Relaxed structures: amorphous La49Ti23Zr16Sc12 oxide

A learned potential made each cell by melting and quenching, and DFT then relaxed it at 0 K.

A cell of the glass, with its volume free (La18O63Sc4Ti9Zr6), relaxed in r2SCAN+rVV10:
100
Lattice="11.1929 0 0 0 11.1929 0 0 0 11.1929" pbc="T T T"
O 2.138 7.016 0.186
La 0.556 4.589 0.364
O 6.901 4.696 0.383
La 1.973 0.944 0.475
O 5.061 7.252 0.545
O 8.952 1.179 0.673
O 9.968 6.37 0.723
Ti 5.629 0.261 0.893
Ti 6.777 8.393 0.948
O 2.302 9.845 1.043
La 0.296 8.358 1.063
La 4.943 3.371 1.317
Ti 3.481 6.525 1.309
O 8.474 9.231 1.403
O 9.773 3.616 1.489
O 4.167 1.025 1.717
O 5.509 9.639 1.664
O 2.184 3.103 1.808
Ti 9.958 1.877 2.007
La 8.541 5.478 2.341
O 6.741 0.68 2.35
O 0.361 1.085 2.512
O 3.881 5.094 2.487
O 1.35 5.629 2.574
O 7.039 7.411 2.563
O 3.443 7.666 2.749
O 6.484 4.187 3.118
La 3.626 10.136 3.193
Ti 2.042 4.083 3.274
O 11.052 8.315 3.343
La 7.445 9.877 3.536
O 9.266 1.77 3.665
La 5.434 6.234 3.901
O 0.443 3.555 4.185
La 6.865 2.163 4.307
La 1.726 7.17 4.406
O 9.459 5.526 4.475
O 5.461 9.156 4.511
Zr 0.189 1.513 4.603
O 1.827 9.488 4.641
O 4.791 0.622 4.723
O 3.297 3.79 4.753
Ti 10.767 9.216 4.915
O 8.987 8.878 5.005
O 1.977 1.173 5.318
O 7.348 0.102 5.506
O 3.801 6.46 5.489
O 10.656 10.986 5.457
Ti 10.038 4.206 5.646
Sc 3.769 1.968 5.819
O 8.254 3.546 5.859
O 1.445 5.426 6.147
Zr 5.478 10.375 6.237
O 6.38 5.822 6.275
La 8.547 7.017 6.26
O 0.144 8.171 6.32
O 10.586 2.42 6.355
O 5.605 2.826 6.404
Ti 3.089 4.881 6.354
La 1.997 10.384 6.829
O 6.638 8.551 6.869
O 3.975 9.034 6.925
O 10.14 5.245 7.068
Sc 4.943 7.317 7.096
O 3.973 0.482 7.211
La 8.856 0.637 7.165
Zr 6.898 4.058 7.329
O 2.97 3.309 7.473
O 3.508 5.901 7.98
O 6.502 10.826 8.043
O 0.28 0.303 8.246
La 1.124 6.771 8.219
O 7.733 2.37 8.402
O 8.712 7.768 8.387
La 0.633 2.687 8.458
Zr 7.167 9.013 8.829
O 5.352 4.123 8.922
O 1.749 9.058 8.878
La 5.226 1.462 8.95
O 7.601 5.304 8.951
O 5.478 7.642 9.084
O 8.96 10.307 9.085
Sc 10.985 9.778 9.218
Ti 3.416 4.213 9.313
O 1.61 4.74 9.408
O 10.079 4.613 9.827
O 10.855 7.683 9.784
Zr 9.233 6.438 9.94
O 3.234 2.58 10.077
Zr 5.94 5.843 10.182
La 3.624 9.002 10.36
La 8.333 3.099 10.527
O 4.267 11.123 10.507
O 0.331 2.337 10.689
O 7.492 7.318 10.743
O 6.799 9.92 10.745
O 4.053 5.068 10.935
O 6.232 1.79 11.105
O 10.83 10.27 11.092
Sc 8.799 10.561 11.154

A cell of the glass, with its volume free (La19O64Sc5Ti8Zr6), relaxed in r2SCAN+rVV10:
102
Lattice="11.3938 0 0 0 11.3938 0 0 0 11.3938" pbc="T T T"
O 9.273 0.455 0.107
O 0.329 2.889 0.135
Ti 10.127 3.765 0.078
O 5.842 1.936 0.22
La 4.894 4.212 0.172
O 1.625 5.471 0.181
O 1.196 11.369 0.338
O 3.11 2.753 0.5
O 7.982 8.604 0.51
O 10.612 9.377 0.582
Ti 8.777 10.232 0.917
La 0.122 7.012 1.055
O 6.99 10.955 1.299
Ti 4.247 8.589 1.373
Sc 1.752 3.905 1.458
O 9.505 3.208 1.738
La 10.997 0.962 1.823
La 7.741 6.638 1.832
La 7.416 1.98 1.905
O 6.304 4.514 1.966
O 2.669 7.765 2.059
La 3.496 1.144 2.189
O 5.625 7.937 2.203
O 3.889 10.127 2.257
O 9.785 6.094 2.4
O 3.549 4.732 2.492
O 9.288 10.708 2.565
O 1.349 2.276 2.73
O 0.837 5.159 2.827
O 5.606 1.282 3.118
Sc 2.027 9.397 3.383
Zr 2.424 6.219 3.509
La 6.517 9.892 3.529
O 0.77 10.927 3.511
Ti 5.368 5.009 3.594
O 8.315 8.24 3.764
La 10.196 4.458 3.886
O 0.826 7.903 3.976
O 7.027 5.749 4.126
O 4.389 6.436 4.223
O 10.394 1.594 4.311
O 7.679 2.473 4.376
O 3.097 1.229 4.453
La 10.058 9.658 4.547
Sc 1.047 1.401 4.594
O 5.035 3.683 4.798
O 3.053 9.438 5.043
O 8.113 11.004 5.007
Zr 5.835 1.781 5.093
O 5.401 11.135 5.222
O 2.119 5.859 5.462
O 9.779 6.073 5.536
Zr 7.884 7.01 5.507
O 6.275 8.397 5.598
Zr 8.871 1.407 5.664
O 0.848 3.109 5.818
Zr 3.472 11.209 5.971
La 3.155 3.791 6.35
La 4.137 7.646 6.304
O 1.444 0.317 6.375
La 0.413 7.071 6.46
O 8.889 8.664 6.493
O 4.349 1.738 6.67
O 7.072 1.404 6.866
O 9.544 3.057 6.947
O 11.366 9.414 6.92
O 9.824 0.128 7.086
La 6.776 10.145 7.109
O 7.343 6.068 7.306
Ti 11.284 3.15 7.374
O 4.281 5.534 7.388
O 4.331 10.215 7.473
Ti 0.293 11.092 7.688
O 2.313 7.577 7.947
O 0.157 4.808 8.057
Ti 9.745 8.962 8.144
O 0.095 1.667 8.481
O 10.345 7.357 8.554
O 5.55 8.044 8.569
La 5.374 1.948 8.719
O 2.928 3.348 8.723
Zr 5.747 5.902 8.72
La 9.061 5.35 8.803
O 8.142 9.284 8.98
O 1.55 10.78 9.046
La 9.013 0.971 9.235
O 10.544 10.354 9.308
O 6.087 4.005 9.37
La 2.207 5.663 9.371
La 3.411 9.276 9.359
O 6.767 0.143 9.464
O 4.013 0.36 10.131
La 1.987 1.635 10.058
O 9.159 3.196 10.062
O 7.275 6.428 10.204
Sc 6.862 8.338 10.191
O 4.321 6.085 10.256
Ti 0.455 9.992 10.746
O 1.513 8.547 10.793
O 10.152 5.516 11.054
Sc 5.718 11.346 11.119
O 5.058 9.207 11.163

A cell of the glass, with its volume free (La18O63Sc4Ti9Zr6), relaxed in r2SCAN+rVV10:
100
Lattice="11.2184 0 0 0 11.2184 0 0 0 11.2184" pbc="T T T"
O 4.721 0.447 0.117
O 0.517 3.428 0.081
La 4.684 2.807 0.404
O 3.31 4.898 0.532
La 8.63 2.112 0.592
O 2.583 10.146 0.579
O 10.258 9.484 1.044
O 7.969 4.424 1.175
La 1.104 8.505 1.239
O 0.449 6.144 1.427
O 5.069 8.71 1.516
La 0.912 1.925 1.904
O 9.992 0.747 1.976
O 8.147 8.568 1.993
La 9.159 6.363 2.091
La 4.437 6.221 2.213
O 3.235 1.916 2.251
O 5.454 3.857 2.346
La 3.907 10.887 2.334
Ti 9.277 10.377 2.519
O 1.45 10.778 2.817
O 2.446 7.443 2.931
O 11.215 3.969 2.973
Ti 7.101 4.195 3.113
O 8.289 2.603 3.203
O 6.736 6.099 3.151
O 7.595 10.812 3.219
O 2.896 4.802 3.335
Zr 1.126 5.724 3.385
O 10.738 7.097 3.586
La 6.54 8.636 3.849
O 10.164 10.071 4.109
La 4.054 3.166 4.313
O 8.79 4.978 4.262
O 0.055 1.541 4.382
Zr 9.924 3.318 4.389
O 4.077 9.694 4.398
Ti 0.683 10.91 4.387
O 5.008 0.99 4.646
O 6.405 3.599 4.768
Sc 2.81 8.047 4.868
La 7.339 1.137 4.984
O 4.665 7.145 5.03
O 1.481 6.46 5.325
O 1.212 9.326 5.302
O 2.22 0.502 5.36
O 8.04 7.946 5.407
La 10.505 7.926 5.588
O 0.089 3.862 5.808
Ti 4.59 10.841 5.781
O 6.284 10.212 5.978
O 9.006 2.412 6.126
La 7.319 5.544 6.106
Zr 0.987 1.998 6.265
O 2.694 3.106 6.39
O 4.835 5.033 6.605
Ti 4.501 6.828 6.907
O 3.223 8.499 6.925
O 0.245 0.166 6.971
Sc 2.023 10.295 6.97
O 3.825 0.096 7.416
O 6.404 1.698 7.442
La 1.259 5.153 7.364
O 9.121 6.981 7.645
O 6.106 7.189 7.6
La 7.7 8.914 7.585
La 4.611 3.026 7.847
O 0.547 7.559 7.758
Zr 8.276 2.321 8.015
O 8.385 0.084 8.063
O 7.612 4.245 8.061
O 0.659 2.568 8.247
O 3.319 6.412 8.406
Ti 10.421 7.22 9.012
Sc 2.341 8.132 9.048
O 1.631 10.068 8.951
La 10.537 0.005 9.169
O 10.776 5.413 9.242
O 9.597 9.017 9.343
O 2.197 4.497 9.531
La 6.365 0.106 9.628
O 9.474 2.127 9.624
O 4.204 9.506 9.638
O 3.255 2.019 9.693
O 5.078 4.388 9.713
Ti 1.445 2.688 9.844
La 7.392 5.274 10.138
O 6.714 8.882 10.141
Ti 3.832 5.648 10.182
Zr 2.973 11.139 10.167
O 0.747 7.501 10.288
O 6.741 2.29 10.382
O 1.134 0.987 10.661
O 3.263 7.439 10.849
Sc 0.8 5.397 10.864
O 8.955 6.913 10.887
Ti 5.004 8.374 10.949
O 5.523 6.532 10.994
O 8.195 11.008 11.101
Zr 8.535 8.959 11.174

A cell of the glass, with its volume free (La19O64Sc5Ti8Zr6), relaxed in r2SCAN+rVV10:
102
Lattice="11.2704 0 0 0 11.2704 0 0 0 11.2704" pbc="T T T"
O 4.689 0.913 0.108
O 3.519 9.836 0.064
O 2.578 2.603 0.172
La 8.522 3.708 0.529
O 10.903 3.157 0.694
O 6.982 10.933 0.745
O 2.117 5.393 0.769
O 7.415 5.572 0.801
Sc 11.013 1.024 1.076
O 1.236 8.398 1.314
O 1.845 0.367 1.358
O 8.991 1.376 1.526
Ti 8.676 10.467 1.549
O 10.158 6.118 1.608
Ti 5.437 0.753 1.689
O 8.672 8.682 1.704
O 3.898 7.491 1.838
Ti 2.32 2.122 1.92
O 6.384 2.366 1.874
La 6.225 6.915 2.111
O 4.793 4.914 2.167
La 2.774 9.724 2.408
Zr 2.924 5.796 2.499
O 5.176 10.256 2.454
O 10.568 10.603 2.486
O 3.875 1.503 2.709
O 0.639 1.959 2.831
La 11.102 4.403 2.828
La 10.843 7.95 2.896
O 2.498 3.746 3.1
Sc 7.93 1.744 3.18
O 8.659 3.668 3.187
O 8.139 10.838 3.346
O 1.303 6.384 3.616
La 4.996 3.395 3.977
O 6.899 8.149 4.13
O 6.175 1.004 4.162
Zr 6.233 10.003 4.202
O 6.457 5.636 4.376
O 1.552 8.995 4.381
Zr 10.069 11.062 4.4
O 9.802 5.918 4.575
Zr 8.132 4.711 4.818
O 3.728 6.53 4.858
La 1.81 2.25 5.026
O 8.923 1.411 5.066
Ti 2.188 7.511 5.227
O 11.208 3.732 5.277
O 4.759 9.131 5.272
O 10.025 9.395 5.379
O 6.808 3.243 5.531
O 0.2 0.638 5.581
Sc 5.625 7.197 5.575
O 3.694 3.295 5.984
O 3.088 0.501 6.118
Zr 7.032 1.228 6.102
Ti 10.787 5.364 6.113
O 7.057 10.48 6.116
O 1.125 6.273 6.238
O 8.867 4.411 6.745
O 2.425 8.325 6.891
La 1.462 10.513 6.952
La 10.325 2.265 7.208
La 8.659 8.929 7.247
O 5.389 1.385 7.278
O 5.348 5.792 7.304
O 9.838 6.748 7.256
O 6.519 8.052 7.307
La 3.149 5.108 7.389
La 4.909 10.076 7.48
O 1.645 2.306 7.579
Ti 3.483 1.829 7.663
O 8.048 1.764 7.766
O 11.206 4.548 7.816
La 6.459 3.732 8.035
O 10.265 11.147 8.175
La 0.475 7.408 8.398
Ti 9.43 5.114 8.604
O 3.252 0.311 8.735
O 4.066 3.289 8.746
O 7.767 5.856 9.113
Zr 5.92 7.007 9.117
O 1.985 5.959 9.247
O 6.529 10.486 9.217
O 4.558 8.514 9.281
O 9.845 8.756 9.347
O 1.167 9.539 9.31
O 9.446 3.447 9.401
Ti 10.86 10.416 9.717
La 7.848 0.847 9.933
O 10.467 5.914 9.926
O 4.753 5.74 10.086
O 6.757 2.936 10.237
La 0.878 4.032 10.234
O 0.55 0.69 10.419
Sc 2.626 0.284 10.691
Sc 5.546 9.736 10.806
La 2.802 7.561 10.907
O 6.571 8.001 10.923
La 8.939 7.261 11.118
La 4.78 3.729 11.239
O 9.64 10.78 11.172

A cell of the glass, with its volume free (La18O63Sc4Ti9Zr6), relaxed in r2SCAN+rVV10:
100
Lattice="11.2801 0 0 0 11.2801 0 0 0 11.2801" pbc="T T T"
O 3.5 1.275 0.782
O 7.174 0.537 0.92
O 9.491 2.324 0.924
O 5.339 9.601 0.885
O 3.088 7.963 0.999
O 5.467 3.626 1.131
O 1.031 2.028 1.221
O 6.669 6.93 1.215
O 1.39 10.609 1.21
O 2.048 4.907 1.332
O 8.189 4.746 1.434
Zr 7.497 9.819 1.434
O 9.425 10.785 1.602
La 10.987 4.048 1.71
La 0.737 8.288 1.682
Ti 8.737 6.623 1.818
Ti 2.073 0.691 2.119
Ti 8.912 1.16 2.2
Zr 6.265 5.107 2.209
La 5.341 1.303 2.369
O 10.454 6.348 2.365
O 8.694 8.402 2.443
O 4.69 6.091 3.026
O 3.642 11.026 3.001
La 4.425 8.569 3.081
Zr 2.7 5.294 3.246
O 6.652 9.886 3.347
O 7.475 1.502 3.377
O 10.178 1.364 3.456
O 3.168 3.101 3.472
O 2.162 7.283 3.473
O 7.729 6.272 3.615
O 9.633 3.852 3.843
O 0.835 4.726 3.773
O 1.356 0.692 3.863
O 0.261 8.98 3.879
O 6.156 3.845 4.004
Sc 7.712 8.305 4.275
Zr 8.058 3.042 4.657
O 5.102 1.379 4.932
La 0.594 2.753 4.856
La 10.159 5.86 4.95
La 10.625 10.877 4.995
Ti 1.517 8.277 5.068
O 5.926 8.106 5.18
O 3.338 8.889 5.185
Zr 4.111 3.155 5.258
O 3.498 5.102 5.283
La 3.056 11.199 5.315
La 5.948 5.818 5.385
O 8.701 9.583 5.559
La 6.833 11.226 5.742
O 8.729 1.474 5.759
O 0.647 7.015 6.02
O 1.142 9.838 6.202
O 8.002 4.327 6.261
O 8.43 7.045 6.259
O 2.681 2.238 6.438
O 11.091 4.302 6.466
O 0.228 1.236 6.803
O 5.093 3.589 7.115
O 4.579 11.036 7.122
Ti 8.529 8.62 7.288
La 4.684 8.496 7.516
O 5.843 6.169 7.612
O 7.023 9.558 7.651
O 6.928 1.268 7.765
La 9.579 2.521 7.754
La 1.442 5.563 7.803
O 2.634 7.591 7.822
Sc 7.938 5.578 7.989
Zr 4.994 1.617 8.113
Ti 1.495 1.756 8.133
O 9.879 9.322 8.292
La 1.108 9.179 8.507
Ti 5.15 4.716 8.703
O 8.331 7.37 8.832
O 0.653 3.066 8.904
O 3.148 1.944 9.144
O 8.883 4.228 9.064
O 11.255 6.998 9.124
O 1.272 0.258 9.305
O 3.474 4.977 9.269
O 5.495 3.102 9.618
La 7.368 11.027 9.587
O 9.143 1.232 9.691
O 5.161 0.379 9.755
O 6.664 5.331 9.805
O 5.27 7.85 9.856
Ti 9.923 7.92 9.922
O 3.163 9.606 9.88
Sc 3.253 0.283 10.325
Sc 7.04 7.203 10.538
La 7.634 3.3 10.797
O 11.002 9.147 10.771
O 7.908 9.113 10.85
La 10.901 0.465 11.096
Ti 4.2 8.685 11.071
La 3.309 3.527 11.225
O 9.213 6.846 11.278

A cell of the glass, with its volume free (La17O61Sc5Ti8Zr6), relaxed in r2SCAN+rVV10:
97
Lattice="11.1162 0 0 0 11.1162 0 0 0 11.1162" pbc="T T T"
Ti 9.709 6.302 0.113
O 3.637 9.165 0.512
O 9.584 1.895 0.804
Sc 6.56 7.282 0.776
O 3.156 2.85 0.904
O 2.283 6.883 1.048
Sc 0.326 1.135 1.113
Sc 5.129 2.574 1.09
La 1.386 4.541 1.054
O 2.305 0.335 1.179
Sc 7.984 0.848 1.22
La 0.799 8.944 1.198
O 8.452 7.681 1.374
O 8.934 10.176 1.454
O 10.501 6.003 1.827
Ti 3.658 10.425 1.825
O 5.459 5.946 1.949
O 6.958 2.343 1.997
O 5.742 8.743 2.299
O 0.569 2.72 2.428
O 4.7 0.673 2.547
O 0.157 10.853 2.608
O 8.191 5.165 2.777
La 9.265 3.166 2.856
O 2.642 9.417 3.032
O 4.887 3.293 3.148
La 3.577 6.974 3.126
Zr 9.12 7.067 3.178
Ti 9.566 10.395 3.236
O 2.379 4.882 3.287
O 10.797 8.482 3.253
O 8.597 0.796 3.385
La 2.74 2.199 3.408
Zr 6.287 4.817 3.4
Ti 6.485 8.797 3.889
Sc 6.007 1.587 3.973
O 8.389 9.04 3.962
O 7.104 6.95 4.181
O 7.143 3.216 4.591
Zr 1.116 9.489 4.559
O 6.262 10.566 4.707
O 1.711 0.384 4.824
O 1.897 7.463 4.787
O 5.116 5.556 4.939
O 10.236 3.14 5.005
La 0.855 4.995 4.989
O 9.898 6.308 4.977
O 4.999 8.232 5.084
O 10.437 10.579 5.068
O 4.488 1.671 5.379
Zr 0.008 1.446 5.72
O 1.744 2.838 5.694
Ti 6.204 6.794 6.037
La 4.175 3.836 6.334
Ti 5.7 9.877 6.371
La 8.352 3.442 6.594
O 6.948 8.52 6.597
O 1.558 9.494 6.579
La 8.77 10.088 6.644
Ti 9.545 6.492 6.747
O 9.275 1.281 6.789
La 3.009 7.546 6.828
La 2.869 0.596 6.932
O 2.284 5.306 6.911
O 7.729 5.953 6.9
O 10.452 5.029 7.281
O 10.156 8.069 7.269
O 4.193 9.636 7.346
O 5.099 6.427 7.409
O 6.042 3.541 7.532
O 0.626 1.156 7.62
O 6.494 10.975 7.552
O 3.284 2.468 8.538
La 1.168 4.131 8.598
La 0.631 9.474 8.787
O 9.458 10.161 8.822
O 8.317 2.99 8.898
La 6.304 1.776 9.087
La 6.378 5.226 9.227
O 2.488 7.947 9.254
O 2.65 10.914 9.293
La 9.883 1.428 9.387
La 4.773 9.609 9.723
O 2.668 5.181 10.062
Zr 2.865 1.537 10.315
O 7.855 0.343 10.424
O 10.83 5.157 10.397
O 4.997 6.963 10.416
O 0.94 2.337 10.463
Ti 3.174 6.826 10.536
O 6.909 8.804 10.475
O 5.756 3.485 10.561
O 10.332 7.994 10.588
O 7.956 5.997 10.702
Zr 8.751 9.483 10.66
O 4.808 0.832 10.816
O 11.073 10.65 10.856
